Relaxed crystal structures

Ni3ZnAl6 (P-3m1), relaxed in r2SCAN:
{"group": "P-3m1", "cell": {"a": 8.148, "c": 4.894}, "sites": [["Al", "1a", 0, 0, 0], ["Al", "3e", 0.5, 0, 0], ["Al", "2d", "1/3", "2/3", 0.3457], ["Al", "6i", 0.1598, 0.8402, 0.6462], ["Ni", "6i", 0.1684, 0.8316, 0.1441], ["Zn", "2d", "1/3", "2/3", 0.8412]]}

Ni3ZnAl6 (P-3m1), relaxed in PBEsol:
{"group": "P-3m1", "cell": {"a": 8.141, "c": 4.89}, "sites": [["Al", "1a", 0, 0, 0], ["Al", "3e", 0.5, 0, 0], ["Al", "2d", "1/3", "2/3", 0.3473], ["Al", "6i", 0.1598, 0.8402, 0.6456], ["Ni", "6i", 0.1684, 0.8316, 0.1433], ["Zn", "2d", "1/3", "2/3", 0.8428]]}

NiCuAl3 (P2/m), relaxed in r2SCAN:
{"group": "P2/m", "cell": {"a": 7.053, "b": 4.06, "c": 4.883, "beta": 89.72}, "sites": [["Al", "1a", 0, 0, 0], ["Al", "1e", 0.5, 0.5, 0], ["Al", "2n", 0.1597, 0.5, 0.6448], ["Al", "2m", 0.6739, 0, 0.6505], ["Ni", "2n", 0.1686, 0.5, 0.1436], ["Cu", "2m", 0.6662, 0, 0.1526]]}
